Relaxed structures from a DFT study of these cases:
- bis(ethylcyclopentadienyl)ruthenium adsorbed on a full inhibitor layer of HCOOH (bound by HCOOH + OH* → CHO2* + H2O; 4.1 per nm²) on amorphous SiO2 with 4.1 OH per nm²
- the reaction [CHO2]* + Ru(EtCp)2 → EtCp* + [CHO2]Ru(EtCp) (Ru(EtCp)2 = bis(ethylcyclopentadienyl)ruthenium) at a full inhibitor layer of HCOOH (bound by HCOOH + OH* → CHO2* + H2O; 4.1 per nm²) on amorphous SiO2 with 4.1 OH per nm²
- bis(ethylcyclopentadienyl)ruthenium adsorbed on a full inhibitor layer of HCOOH (bound by HCOOH + OH* → CHO2* + H2O; 4.1 per nm²), less one molecule per cell, on amorphous SiO2 with 4.1 OH per nm²
- the reaction O-H* + Ru(EtCp)2 → O-Ru(EtCp)* + EtCpH (Ru(EtCp)2 = bis(ethylcyclopentadienyl)ruthenium) at a full inhibitor layer of HCOOH (bound by HCOOH + OH* → CHO2* + H2O; 4.1 per nm²), less one molecule per cell, on amorphous SiO2 with 4.1 OH per nm²
- the reaction [CHO2]* + Ru(EtCp)2 → EtCp* + [CHO2]Ru(EtCp) (Ru(EtCp)2 = bis(ethylcyclopentadienyl)ruthenium) at a full inhibitor layer of HCOOH (bound by HCOOH + OH* → CHO2* + H2O; 4.1 per nm²), less one molecule per cell, on amorphous SiO2 with 4.1 OH per nm²

They can include metastable forms and reference structures, such as a clean host or a free molecule. Learned potentials proposed many of the starting structures, and made any amorphous part.

A slab (C5H12O65Si29), relaxed in r2SCAN+rVV10 with the first 34 atoms held:
111
Lattice="12.0481 0 0 -0.1842 12.0409 0 0 0 25" pbc="T T F"
H 6.495 8.504 6
H 1.397 2.37 6.221
H 5.891 4.253 6.189
H 11.44 11.547 6.235
O 0.269 11.591 6.618
O 0.771 2.226 6.933
O 8.161 3.645 7.092
H 10.633 4.226 7.212
Si 6.606 3.958 7.436
Si 6.571 8.685 7.449
Si 0.771 0.764 7.654
O 7.192 10.182 7.744
H 2.94 4.14 7.884
Si 9.444 3.98 8.027
O 5.941 2.668 8.148
O 7.549 7.546 8.092
O 5.076 8.57 8.086
O 2.237 0.405 8.21
O 6.488 5.182 8.481
O 9.145 0.083 8.704
O 11.695 0.874 8.784
O 9.067 5.368 8.81
O 3.884 10.753 8.875
O 9.703 2.679 8.951
Si 7.654 6.183 8.968
Si 7.948 10.878 9.001
Si 3.326 0.06 9.347
Si 10.2 1.178 9.301
Si 4.285 9.267 9.312
O 8.806 9.659 9.647
O 2.968 8.441 9.835
O 6.863 11.426 10.101
O 5.329 9.28 10.562
O 2.308 11.819 10.685
Si 3.001 4.301 9.331
O 2.974 5.895 9.475
O 4.469 1.169 9.663
Si 5.357 2.524 9.666
O 4.376 3.757 9.981
O 1.799 3.589 10.157
O 7.318 6.442 10.528
Si 2.838 7.027 10.59
O 6.518 2.644 10.812
O 10.332 1.087 10.902
Si 9.22 9.48 11.208
O 1.409 6.798 11.331
O 10.714 9.995 11.467
O 11.735 3.266 11.566
O 4.136 7.029 11.575
O 9.042 3.183 11.749
Si 1.307 3.313 11.678
O 9.012 7.971 11.715
Si 7.121 11.479 11.707
Si 10.447 2.361 11.904
Si 4.965 8.398 11.912
Si 7.604 2.461 12.001
Si 7.667 7.096 11.959
Si 2.017 0.292 12.139
O 7.906 0.877 12.081
O 8.229 10.393 12.085
O 1.97 1.923 12.221
O 0.334 11.815 12.36
O 6.408 7.985 12.507
O 1.703 4.568 12.655
O 5.89 11.231 12.731
Si 1.19 6.114 12.798
Si 11.447 10.58 12.781
O 3.964 9.245 12.857
O 7.978 6.011 13.106
O 0.285 9.337 13.306
O 2.773 11.627 13.259
O 10.686 1.816 13.395
O 11.736 6.09 13.44
O 7.172 2.824 13.529
O 1.959 7.179 13.768
O 10.387 11.214 13.856
Si 3.365 10.278 13.951
Si 10.285 0.663 14.445
Si 1.169 8.486 14.37
Si 5.938 11.28 14.372
Si 8.343 6.197 14.677
O 6.191 0.768 14.845
Si 7.38 1.843 14.809
O 9.71 7.063 14.804
O 7.228 10.368 14.848
O 8.762 0.996 14.873
Si 11.246 6.609 14.926
O 2.283 9.521 14.894
O 4.568 10.677 14.937
H 11.204 3.676 15.111
O 5.548 5.672 15.066
O 8.649 4.819 15.415
O 7.199 7.155 15.422
O 0.102 7.871 15.417
C 5.923 6.735 15.478
O 11.312 0.944 15.708
H 7.966 4.258 15.823
H 5.28 7.491 15.95
C 11.259 4.135 16.11
O 11.472 5.473 16.074
O 7.226 2.775 16.15
C 7.543 10.296 16.169
H 8.409 9.649 16.329
C 11.114 0.359 16.906
O 6.933 10.88 17.017
O 11.184 3.536 17.135
O 10.099 11.556 17.096
C 6.878 2.374 17.429
H 6.711 1.291 17.504
H 11.804 0.757 17.656
O 6.788 3.167 18.303

A slab (C5H12O65Si29), relaxed in r2SCAN+rVV10 with the first 34 atoms held:
111
Lattice="12.0481 0 0 -0.1842 12.0409 0 0 0 25" pbc="T T F"
H 6.495 8.504 6
H 1.397 2.37 6.221
H 5.891 4.253 6.189
H 11.44 11.547 6.235
O 0.269 11.591 6.618
O 0.771 2.226 6.933
O 8.161 3.645 7.092
H 10.633 4.226 7.212
Si 6.606 3.958 7.436
Si 6.571 8.685 7.449
Si 0.771 0.764 7.654
O 7.192 10.182 7.744
H 2.94 4.14 7.884
Si 9.444 3.98 8.027
O 5.941 2.668 8.148
O 7.549 7.546 8.092
O 5.076 8.57 8.086
O 2.237 0.405 8.21
O 6.488 5.182 8.481
O 9.145 0.083 8.704
O 11.695 0.874 8.784
O 9.067 5.368 8.81
O 3.884 10.753 8.875
O 9.703 2.679 8.951
Si 7.654 6.183 8.968
Si 7.948 10.878 9.001
Si 3.326 0.06 9.347
Si 10.2 1.178 9.301
Si 4.285 9.267 9.312
O 8.806 9.659 9.647
O 2.968 8.441 9.835
O 6.863 11.426 10.101
O 5.329 9.28 10.562
O 2.308 11.819 10.685
Si 3.004 4.302 9.332
O 2.982 5.896 9.477
O 4.468 1.168 9.662
Si 5.358 2.522 9.665
O 4.378 3.755 9.983
O 1.799 3.595 10.156
O 7.314 6.448 10.525
Si 2.84 7.028 10.591
O 6.523 2.636 10.804
O 10.341 1.095 10.902
Si 9.214 9.478 11.209
O 1.409 6.797 11.329
O 10.704 10.005 11.465
O 11.736 3.277 11.568
O 4.134 7.033 11.582
Si 1.308 3.319 11.677
O 9.015 7.967 11.716
Si 7.12 11.479 11.709
O 9.043 3.184 11.756
Si 10.451 2.367 11.907
Si 4.969 8.4 11.916
Si 7.607 2.451 11.994
Si 7.669 7.092 11.958
Si 2.015 0.297 12.136
O 7.929 0.871 12.065
O 8.21 10.376 12.087
O 1.97 1.928 12.218
O 0.331 11.822 12.353
O 6.409 7.976 12.513
O 1.709 4.572 12.658
O 5.89 11.261 12.743
Si 1.191 6.116 12.797
Si 11.443 10.59 12.774
O 3.974 9.254 12.859
O 7.985 5.988 13.083
O 0.285 9.345 13.291
O 2.769 11.633 13.257
O 10.699 1.821 13.397
O 11.739 6.086 13.441
O 7.146 2.798 13.514
O 1.955 7.185 13.767
Si 3.364 10.286 13.95
O 10.385 11.222 13.851
Si 10.284 0.67 14.443
Si 1.163 8.496 14.361
Si 5.933 11.291 14.385
Si 8.399 6.076 14.646
Si 7.377 1.845 14.811
O 9.704 7.028 14.808
O 7.217 10.367 14.85
O 6.185 0.775 14.883
O 8.76 1.006 14.86
Si 11.253 6.609 14.928
O 2.277 9.529 14.887
O 4.557 10.694 14.942
H 11.463 3.666 15.138
O 5.671 5.273 15.129
O 8.83 4.652 15.232
O 0.088 7.889 15.405
O 7.214 6.862 15.513
C 5.984 6.325 15.614
O 11.297 0.944 15.719
H 8.223 4.133 15.789
C 11.399 4.141 16.129
O 11.509 5.491 16.086
O 7.28 2.781 16.156
H 5.318 6.974 16.197
C 7.513 10.251 16.176
H 8.372 9.59 16.324
C 11.108 0.307 16.891
O 6.896 10.811 17.033
O 10.113 11.476 17.042
H 5.69 1.929 17.153
C 6.339 2.813 17.158
O 11.285 3.551 17.156
H 11.784 0.69 17.661
O 6.295 3.718 17.922

A slab (C19H30O65RuSi29), relaxed in r2SCAN+rVV10 with the first 34 atoms held:
144
Lattice="12.0481 0 0 -0.1842 12.0409 0 0 0 30" pbc="T T F"
H 6.495 8.504 6
H 1.397 2.37 6.221
H 5.891 4.253 6.189
H 11.44 11.547 6.235
O 0.269 11.591 6.618
O 0.771 2.226 6.933
O 8.161 3.645 7.092
H 10.633 4.226 7.212
Si 6.606 3.958 7.436
Si 6.571 8.685 7.449
Si 0.771 0.764 7.654
O 7.192 10.182 7.744
H 2.94 4.14 7.884
Si 9.444 3.98 8.027
O 5.941 2.668 8.148
O 7.549 7.546 8.092
O 5.076 8.57 8.086
O 2.237 0.405 8.21
O 6.488 5.182 8.481
O 9.145 0.083 8.704
O 11.695 0.874 8.784
O 9.067 5.368 8.81
O 3.884 10.753 8.875
O 9.703 2.679 8.951
Si 7.654 6.183 8.968
Si 7.948 10.878 9.001
Si 3.326 0.06 9.346
Si 10.2 1.178 9.301
Si 4.285 9.267 9.312
O 8.806 9.659 9.647
O 2.968 8.441 9.835
O 6.863 11.426 10.101
O 5.329 9.28 10.562
O 2.308 11.819 10.685
Si 3.007 4.29 9.317
O 3.046 5.888 9.412
O 4.475 1.158 9.662
Si 5.351 2.518 9.656
O 4.367 3.738 9.994
O 1.788 3.557 10.101
O 7.35 6.423 10.542
Si 2.849 7.001 10.537
O 6.537 2.647 10.764
O 10.349 1.121 10.911
O 1.397 6.695 11.195
Si 9.206 9.506 11.222
O 4.133 7.012 11.55
O 10.675 10.061 11.55
Si 1.352 3.307 11.648
O 11.773 3.28 11.611
O 9.043 3.215 11.727
O 9.024 7.991 11.715
Si 7.102 11.503 11.707
Si 10.455 2.403 11.911
Si 4.97 8.374 11.902
Si 7.604 2.491 11.963
Si 7.697 7.093 11.968
Si 2.009 0.272 12.143
O 7.897 0.904 12.085
O 8.182 10.394 12.093
O 1.982 1.903 12.202
O 1.885 4.565 12.544
O 6.414 7.958 12.493
O 0.336 11.794 12.451
Si 1.289 6.09 12.715
O 5.851 11.281 12.712
O 4.005 9.228 12.87
Si 11.357 10.639 12.901
O 8.056 6.056 13.149
O 2.792 11.6 13.234
O 10.604 1.899 13.433
O 7.083 2.918 13.448
O 11.911 5.896 13.453
O 1.943 7.364 13.492
O 0.042 9.372 13.573
Si 3.353 10.247 13.94
O 10.282 11.35 13.918
Si 5.854 11.376 14.346
Si 1.125 8.457 14.368
Si 10.112 0.788 14.484
H 4.353 4.274 14.453
H 1.997 3.44 14.688
Si 8.482 6.298 14.701
O 6.004 0.885 14.757
Si 7.191 1.965 14.758
H 0.457 2.681 14.832
O 8.577 1.13 14.86
O 9.977 6.851 14.854
O 2.247 9.514 14.866
O 7.186 10.561 14.881
O 4.538 10.683 14.939
Si 11.489 6.286 15.003
H 2.283 1.076 15.232
C 3.782 4.58 15.339
O 2.947 5.524 15.25
O 5.729 6.357 15.256
O 7.588 7.59 15.302
C 1.321 2.999 15.421
H 10.92 4.087 15.524
C 6.28 7.405 15.463
O 0.326 7.592 15.477
O 8.43 4.983 15.596
H 7.632 4.487 15.829
H 5.771 8.314 15.817
O 10.976 1.113 15.858
C 1.983 1.765 16.024
O 6.953 2.904 16.076
C 11.563 4.777 16.103
C 7.439 10.499 16.214
C 0.824 4.032 16.412
O 3.939 3.993 16.441
H 8.308 9.87 16.414
H 2.879 2.026 16.584
H 1.309 1.229 16.692
H 2.569 8.179 16.928
C 10.792 0.484 17.029
O 6.773 11.066 17.034
H 5.731 1.677 17.202
O 9.914 11.56 17.177
C 6.348 2.58 17.271
Ru 2.433 5.37 17.339
C 10.931 4.961 17.452
H 9.989 5.467 17.605
C 2.618 7.451 17.723
H 11.363 0.976 17.826
C 0.871 3.852 17.816
H 4.809 6.943 17.812
O 6.528 3.242 18.238
C 3.805 6.799 18.18
H 1.414 3.044 18.295
C 11.701 4.412 18.404
H 0.476 7.272 18.362
C 1.501 6.954 18.461
H 3.719 3.071 19.178
C 3.428 5.867 19.208
H 5.316 4.946 19.442
C 2.02 5.988 19.385
H 11.464 4.393 19.46
C 4.359 4.975 19.962
C 3.845 3.552 20.149
H 1.438 5.417 20.091
H 4.557 2.963 20.728
H 2.886 3.532 20.67
H 4.546 5.432 20.942

A slab (C11H20O63Si29), relaxed in r2SCAN+rVV10 with the first 34 atoms held:
123
Lattice="12.0481 0 0 -0.1842 12.0409 0 0 0 30" pbc="T T F"
H 6.495 8.504 6
H 1.397 2.37 6.221
H 5.891 4.253 6.189
H 11.44 11.547 6.235
O 0.269 11.591 6.618
O 0.771 2.226 6.933
O 8.161 3.645 7.092
H 10.633 4.226 7.212
Si 6.606 3.958 7.436
Si 6.571 8.685 7.449
Si 0.771 0.764 7.654
O 7.192 10.182 7.744
H 2.94 4.14 7.884
Si 9.444 3.98 8.027
O 5.941 2.668 8.148
O 7.549 7.546 8.092
O 5.076 8.57 8.086
O 2.237 0.405 8.21
O 6.488 5.182 8.481
O 9.145 0.083 8.704
O 11.695 0.874 8.784
O 9.067 5.368 8.81
O 3.884 10.753 8.875
O 9.703 2.679 8.951
Si 7.654 6.183 8.968
Si 7.948 10.878 9.001
Si 3.326 0.06 9.346
Si 10.2 1.178 9.301
Si 4.285 9.267 9.312
O 8.806 9.659 9.647
O 2.968 8.441 9.835
O 6.863 11.426 10.101
O 5.329 9.28 10.562
O 2.308 11.819 10.685
Si 2.994 4.288 9.327
O 2.945 5.879 9.482
O 4.468 1.169 9.662
Si 5.353 2.525 9.664
O 4.374 3.758 9.981
O 1.795 3.526 10.113
O 7.319 6.437 10.529
Si 2.821 7.026 10.584
O 6.516 2.638 10.808
O 10.329 1.094 10.906
Si 9.214 9.48 11.213
O 1.381 6.826 11.307
O 10.7 10.003 11.498
Si 1.311 3.301 11.646
O 11.737 3.267 11.56
O 4.127 7.02 11.563
O 9.032 3.184 11.748
O 9.006 7.97 11.716
Si 7.113 11.477 11.706
Si 10.444 2.373 11.905
Si 4.959 8.386 11.905
Si 7.597 2.46 11.999
Si 7.666 7.089 11.961
Si 2.013 0.281 12.142
O 7.896 0.875 12.095
O 8.215 10.387 12.087
O 1.959 1.914 12.223
O 0.335 11.794 12.382
O 6.399 7.97 12.505
O 1.75 4.584 12.556
O 5.873 11.222 12.718
Si 1.194 6.112 12.766
Si 11.424 10.583 12.821
O 3.96 9.233 12.852
O 7.984 6.007 13.109
O 2.772 11.614 13.262
O 10.67 1.849 13.409
O 0.214 9.329 13.39
O 7.145 2.83 13.522
O 11.774 6.03 13.451
O 1.968 7.191 13.721
Si 3.35 10.255 13.949
O 10.367 11.26 13.878
Si 1.15 8.449 14.39
Si 5.918 11.269 14.354
Si 10.258 0.708 14.46
Si 8.364 6.186 14.678
O 6.162 0.76 14.82
Si 7.335 1.852 14.806
O 9.771 6.958 14.829
O 7.217 10.374 14.836
O 8.738 1.042 14.904
O 2.27 9.5 14.891
O 4.559 10.655 14.934
H 2.362 4.903 15.036
Si 11.31 6.466 14.992
H 1.382 3.455 15.051
O 5.526 5.793 15.126
O 8.539 4.798 15.446
O 7.252 7.211 15.395
C 5.959 6.858 15.472
O 0.151 7.767 15.456
H 3.705 2.976 15.732
C 1.902 4.166 15.704
O 11.267 0.997 15.751
H 11.001 4.207 15.806
H 7.79 4.302 15.815
H 5.354 7.671 15.898
O 7.095 2.768 16.149
C 7.561 10.316 16.148
C 11.517 5.079 16.224
H 8.423 9.66 16.296
C 3.029 3.453 16.445
C 0.9 4.824 16.598
C 11.211 0.22 16.848
H 3.62 4.151 17.038
O 6.981 10.92 17.004
O 10.273 11.337 16.973
H 2.633 2.688 17.116
C 6.491 2.41 17.333
H 6.226 1.345 17.371
C 10.905 5.624 17.476
H 11.941 0.547 17.598
H 9.861 5.877 17.581
C 1.078 5.258 17.872
O 6.31 3.212 18.188
H 2.007 5.216 18.425
C 11.88 5.761 18.403
H 11.751 6.16 19.4
